Relaxed surfaces of NTi4C2Au2 (P-3m1)

Miller indices refer to the conventional cell with roughly a = 3.1 Å, c = 14.1 Å. A slab's termination, or an adsorbate's site, needn't be the most stable one. Unless it was free, the lattice is the bulk crystal's, which may come from another functional.

A (0001) slab (2 Au, 2 C, 1 N and 4 Ti atoms), relaxed in r2SCAN:
9
Lattice="3.0509 0 0 -1.5255 2.6422 0 0 0 26.2491" pbc="T T F"
Au 1.525 0.881 7.397
Ti 0 0 9.521
C 0 1.761 10.62
Ti 1.525 0.881 11.893
N 0 0 13.125
Ti 0 1.761 14.356
C 1.525 0.881 15.629
Ti 0 0 16.728
Au 0 1.761 18.852
